Relaxed structures from a DFT study of cyclo[CCHCH(O)CHCH] adsorbed on Mo(321)

They can include metastable forms and reference structures, such as a clean host or a free molecule. Learned potentials proposed many of the starting structures, and made any amorphous part.

A slab (C5H4Mo66O), relaxed in rev-vdW-DF2 with the first 30 atoms held:
76
Lattice="9.9571 0 0 -1.9914 11.1768 0 0 0 25" pbc="T T F"
Mo 0 0 6
Mo 7.966 1.863 6
Mo 5.974 3.726 6
Mo 3.983 5.588 6
Mo 1.991 7.451 6
Mo 0 9.314 6
Mo 2.987 0.532 6.841
Mo 0.996 2.395 6.841
Mo 8.961 4.258 6.841
Mo 6.97 6.121 6.841
Mo 4.978 7.983 6.841
Mo 2.987 9.846 6.841
Mo 5.974 1.065 7.683
Mo 3.983 2.927 7.683
Mo 1.991 4.79 7.683
Mo 0 6.653 7.683
Mo 7.966 8.516 7.683
Mo 5.974 10.379 7.683
Mo 8.961 1.597 8.525
Mo 6.97 3.46 8.525
Mo 4.978 5.322 8.525
Mo 2.987 7.185 8.525
Mo 0.996 9.048 8.525
Mo -0.996 10.911 8.525
Mo 3.983 0.266 9.366
Mo 1.991 2.129 9.366
Mo 0 3.992 9.366
Mo 7.966 5.854 9.366
Mo 5.974 7.717 9.366
Mo 3.983 9.58 9.366
Mo 6.989 0.806 10.215
Mo 4.994 2.668 10.24
Mo 3.002 4.499 10.195
Mo 1.01 6.375 10.218
Mo -0.977 8.246 10.22
Mo 6.989 10.105 10.216
Mo 3.999 6.888 11.007
Mo 0.038 1.3 11.067
Mo 8.001 3.188 11.086
Mo 6.013 5.034 11.056
Mo 2.026 8.759 11.07
Mo 0.04 10.623 11.068
Mo 3.025 1.83 11.911
Mo 1.056 3.7 11.917
Mo -0.935 5.59 11.884
Mo 7.018 7.433 11.915
Mo 5.006 9.321 11.866
Mo 3.034 11.154 11.892
Mo 2.003 6.105 12.731
Mo 8.004 0.505 12.785
Mo 6.016 2.345 12.783
Mo 0.012 7.975 12.795
Mo 7.975 9.793 12.79
Mo 4.014 4.261 12.862
Mo 4.945 6.742 13.401
Mo 0.961 1.066 13.486
Mo 8.987 2.942 13.476
Mo 2.973 8.567 13.47
Mo 0.97 10.402 13.494
Mo 6.987 4.787 13.617
Mo 3.938 1.508 14.215
Mo 0.001 5.309 14.205
Mo 4.005 10.835 14.241
Mo 2.003 3.422 14.259
Mo 7.927 7.105 14.313
Mo 5.937 9.059 14.315
C 4.735 4.929 14.838
C 5.94 4.258 15.413
C 4.648 6.26 15.503
H 5.926 3.228 15.782
O 6.634 7.779 15.835
C 6.813 5.311 15.929
H 3.701 6.568 15.955
C 5.947 6.529 16.266
H 7.619 5.045 16.621
H 5.801 6.652 17.355

A slab (C5H4Mo66O), relaxed in rev-vdW-DF2 with the first 30 atoms held:
76
Lattice="9.9571 0 0 -1.9914 11.1768 0 0 0 25" pbc="T T F"
Mo 0 0 6
Mo 7.966 1.863 6
Mo 5.974 3.726 6
Mo 3.983 5.588 6
Mo 1.991 7.451 6
Mo 0 9.314 6
Mo 2.987 0.532 6.841
Mo 0.996 2.395 6.841
Mo 8.961 4.258 6.841
Mo 6.97 6.121 6.841
Mo 4.978 7.983 6.841
Mo 2.987 9.846 6.841
Mo 5.974 1.065 7.683
Mo 3.983 2.927 7.683
Mo 1.991 4.79 7.683
Mo 0 6.653 7.683
Mo 7.966 8.516 7.683
Mo 5.974 10.379 7.683
Mo 8.961 1.597 8.525
Mo 6.97 3.46 8.525
Mo 4.978 5.322 8.525
Mo 2.987 7.185 8.525
Mo 0.996 9.048 8.525
Mo -0.996 10.911 8.525
Mo 3.983 0.266 9.366
Mo 1.991 2.129 9.366
Mo 0 3.992 9.366
Mo 7.966 5.854 9.366
Mo 5.974 7.717 9.366
Mo 3.983 9.58 9.366
Mo 6.997 0.799 10.21
Mo 4.995 2.654 10.21
Mo 3.003 4.519 10.22
Mo 1.009 6.383 10.222
Mo -0.972 8.241 10.207
Mo 6.987 10.11 10.193
Mo 0.052 1.284 11.095
Mo 8.013 3.174 11.062
Mo 6.01 5.024 11.067
Mo 4.019 6.903 11.071
Mo 2.039 8.759 11.067
Mo 0.032 10.619 11.061
Mo 3.018 1.832 11.918
Mo 1.025 3.666 11.926
Mo -0.954 5.571 11.925
Mo 6.98 7.439 11.855
Mo 5.038 9.305 11.904
Mo 3.047 11.15 11.882
Mo 7.963 0.561 12.717
Mo 8.025 9.801 12.744
Mo 5.978 2.39 12.76
Mo 4.008 4.245 12.771
Mo 2.031 6.05 12.765
Mo 0.059 7.963 12.811
Mo 8.941 2.918 13.493
Mo 6.952 4.758 13.488
Mo 4.943 6.693 13.477
Mo 2.981 8.485 13.523
Mo 1.034 10.429 13.511
Mo 0.897 1.029 13.607
Mo 3.985 1.591 14.227
Mo 1.96 3.4 14.232
Mo 7.79 7.125 14.201
Mo 4.025 10.924 14.2
Mo 0.027 5.413 14.286
Mo 6.009 9.193 14.271
O 8.004 10.342 14.827
C 0.929 8.545 14.935
C -0.133 7.462 15.103
H 1.937 8.2 15.343
C 0.417 9.841 15.509
C -1.273 8.152 15.836
C -1.058 9.658 15.826
H 1.013 10.261 16.329
H 8.384 7.699 16.793
H -1.339 10.131 16.78

A slab (C5H4Mo66O), relaxed in rev-vdW-DF2 with the first 30 atoms held:
76
Lattice="9.9571 0 0 -1.9914 11.1768 0 0 0 25" pbc="T T F"
Mo 0 0 6
Mo 7.966 1.863 6
Mo 5.974 3.726 6
Mo 3.983 5.588 6
Mo 1.991 7.451 6
Mo 0 9.314 6
Mo 2.987 0.532 6.841
Mo 0.996 2.395 6.841
Mo 8.961 4.258 6.841
Mo 6.97 6.121 6.841
Mo 4.978 7.983 6.841
Mo 2.987 9.846 6.841
Mo 5.974 1.065 7.683
Mo 3.983 2.927 7.683
Mo 1.991 4.79 7.683
Mo 0 6.653 7.683
Mo 7.966 8.516 7.683
Mo 5.974 10.379 7.683
Mo 8.961 1.597 8.525
Mo 6.97 3.46 8.525
Mo 4.978 5.322 8.525
Mo 2.987 7.185 8.525
Mo 0.996 9.048 8.525
Mo -0.996 10.911 8.525
Mo 3.983 0.266 9.366
Mo 1.991 2.129 9.366
Mo 0 3.992 9.366
Mo 7.966 5.854 9.366
Mo 5.974 7.717 9.366
Mo 3.983 9.58 9.366
Mo 6.996 0.796 10.202
Mo 4.992 2.656 10.199
Mo 2.992 4.531 10.207
Mo 1.004 6.394 10.227
Mo -0.968 8.238 10.215
Mo 7.003 10.104 10.219
Mo 6.009 5.037 11.044
Mo 0.055 1.306 11.072
Mo 8.014 3.167 11.059
Mo 4.006 6.908 11.088
Mo 2.025 8.757 11.086
Mo 0.04 10.603 11.078
Mo 3.03 1.845 11.891
Mo 1.033 3.705 11.916
Mo -0.983 5.569 11.892
Mo 6.995 7.44 11.888
Mo 5.035 9.308 11.883
Mo 3.034 11.143 11.906
Mo 6.003 2.383 12.74
Mo 4.032 4.231 12.734
Mo 7.978 9.843 12.745
Mo 8 0.522 12.755
Mo 2.035 6.078 12.805
Mo 0.016 7.979 12.857
Mo 1.014 1.085 13.501
Mo 8.929 2.932 13.493
Mo 6.895 4.778 13.467
Mo 4.988 6.657 13.47
Mo 2.969 8.497 13.592
Mo 1.038 10.482 13.576
Mo 3.979 1.646 14.236
Mo 2.044 3.46 14.233
Mo -0.187 5.261 14.247
Mo 5.964 9.04 14.198
Mo 4.026 10.897 14.198
Mo 7.973 7.147 14.306
C 1.056 8.779 14.885
O 1.752 5.526 14.963
C -0.257 8.195 15.248
C 2.094 7.92 15.528
H -0.985 8.937 15.633
C -0.095 6.872 15.92
C 1.439 6.627 15.96
H 2.749 8.377 16.281
H 1.786 6.232 16.926
H -0.595 6.725 16.887

A slab (C5H4Mo66O), relaxed in rev-vdW-DF2 with the first 30 atoms held:
76
Lattice="9.9571 0 0 -1.9914 11.1768 0 0 0 25" pbc="T T F"
Mo 0 0 6
Mo 7.966 1.863 6
Mo 5.974 3.726 6
Mo 3.983 5.588 6
Mo 1.991 7.451 6
Mo 0 9.314 6
Mo 2.987 0.532 6.841
Mo 0.996 2.395 6.841
Mo 8.961 4.258 6.841
Mo 6.97 6.121 6.841
Mo 4.978 7.983 6.841
Mo 2.987 9.846 6.841
Mo 5.974 1.065 7.683
Mo 3.983 2.927 7.683
Mo 1.991 4.79 7.683
Mo 0 6.653 7.683
Mo 7.966 8.516 7.683
Mo 5.974 10.379 7.683
Mo 8.961 1.597 8.525
Mo 6.97 3.46 8.525
Mo 4.978 5.322 8.525
Mo 2.987 7.185 8.525
Mo 0.996 9.048 8.525
Mo -0.996 10.911 8.525
Mo 3.983 0.266 9.366
Mo 1.991 2.129 9.366
Mo 0 3.992 9.366
Mo 7.966 5.854 9.366
Mo 5.974 7.717 9.366
Mo 3.983 9.58 9.366
Mo 6.981 0.8 10.231
Mo 4.998 2.639 10.197
Mo 3.003 4.513 10.22
Mo 1.016 6.387 10.21
Mo -0.984 8.246 10.211
Mo 6.98 10.123 10.22
Mo 0.03 1.335 11.093
Mo 8.003 3.179 11.094
Mo 6.012 5.025 11.056
Mo 4.024 6.899 11.063
Mo 2.022 8.756 11.063
Mo 0.022 10.621 11.065
Mo 3.01 1.844 11.88
Mo 1.062 3.735 11.867
Mo -0.949 5.538 11.918
Mo 7.01 7.447 11.896
Mo 5.002 9.302 11.91
Mo 3.003 11.152 11.865
Mo 3.983 4.25 12.709
Mo 7.994 0.532 12.795
Mo 5.984 2.402 12.825
Mo 1.998 6.093 12.772
Mo 0.001 7.953 12.754
Mo 7.968 9.853 12.759
Mo 1.014 1.137 13.477
Mo 6.899 4.921 13.503
Mo 4.934 6.685 13.484
Mo 2.929 8.534 13.489
Mo 0.97 10.335 13.486
Mo 8.986 2.881 13.608
Mo 0.024 5.249 14.215
Mo 7.941 7.21 14.229
Mo 5.958 8.999 14.214
Mo 3.927 1.438 14.284
Mo 2.128 3.506 14.329
Mo 3.931 10.921 14.286
C 7.367 2.105 14.859
C 6.282 3.142 14.92
H 6.705 4.153 15.294
O 3.786 2.923 15.667
C 6.957 1.019 15.758
C 5.23 2.72 15.984
C 5.543 1.213 16.119
H 7.671 0.459 16.368
H 5.375 3.251 16.943
H 5.133 0.722 17.008

A slab (C5H4Mo66O), relaxed in rev-vdW-DF2 with the first 30 atoms held:
76
Lattice="9.9571 0 0 -1.9914 11.1768 0 0 0 25" pbc="T T F"
Mo 0 0 6
Mo 7.966 1.863 6
Mo 5.974 3.726 6
Mo 3.983 5.588 6
Mo 1.991 7.451 6
Mo 0 9.314 6
Mo 2.987 0.532 6.841
Mo 0.996 2.395 6.841
Mo 8.961 4.258 6.841
Mo 6.97 6.121 6.841
Mo 4.978 7.983 6.841
Mo 2.987 9.846 6.841
Mo 5.974 1.065 7.683
Mo 3.983 2.927 7.683
Mo 1.991 4.79 7.683
Mo 0 6.653 7.683
Mo 7.966 8.516 7.683
Mo 5.974 10.379 7.683
Mo 8.961 1.597 8.525
Mo 6.97 3.46 8.525
Mo 4.978 5.322 8.525
Mo 2.987 7.185 8.525
Mo 0.996 9.048 8.525
Mo -0.996 10.911 8.525
Mo 3.983 0.266 9.366
Mo 1.991 2.129 9.366
Mo 0 3.992 9.366
Mo 7.966 5.854 9.366
Mo 5.974 7.717 9.366
Mo 3.983 9.58 9.366
Mo 6.972 0.798 10.217
Mo 4.981 2.658 10.228
Mo 3.013 4.516 10.206
Mo 1.029 6.383 10.217
Mo -0.973 8.251 10.2
Mo 6.981 10.113 10.209
Mo 0.024 1.306 11.037
Mo 7.992 3.179 11.067
Mo 6.021 5.032 11.082
Mo 4.03 6.881 11.082
Mo 2.043 8.759 11.077
Mo 0.041 10.617 11.059
Mo 2.98 1.844 11.871
Mo 1.016 3.726 11.875
Mo -0.945 5.595 11.882
Mo 7.005 7.433 11.909
Mo 5.006 9.3 11.915
Mo 3.017 11.168 11.931
Mo 7.972 9.838 12.747
Mo 7.954 0.531 12.787
Mo 6.007 2.385 12.812
Mo 3.951 4.226 12.83
Mo 2.006 6.106 12.752
Mo 0.03 7.968 12.751
Mo 9.008 2.954 13.427
Mo 0.945 1.072 13.45
Mo 6.963 4.818 13.54
Mo 2.996 8.555 13.489
Mo 0.941 10.375 13.475
Mo 5.035 6.686 13.559
Mo -0.01 5.32 14.196
Mo 7.997 7.193 14.214
Mo 5.972 9.06 14.228
Mo 3.795 1.485 14.284
Mo 1.993 3.379 14.339
Mo 3.996 10.969 14.309
C 5.092 4.73 14.758
C 5.939 3.453 14.994
H 6.962 3.651 15.424
C 3.81 4.468 15.368
H 3.162 5.296 15.681
O 5.224 1.144 15.765
C 5.184 2.581 16.021
C 3.712 3.123 15.973
H 3.169 3.014 16.92
H 5.588 2.712 17.043
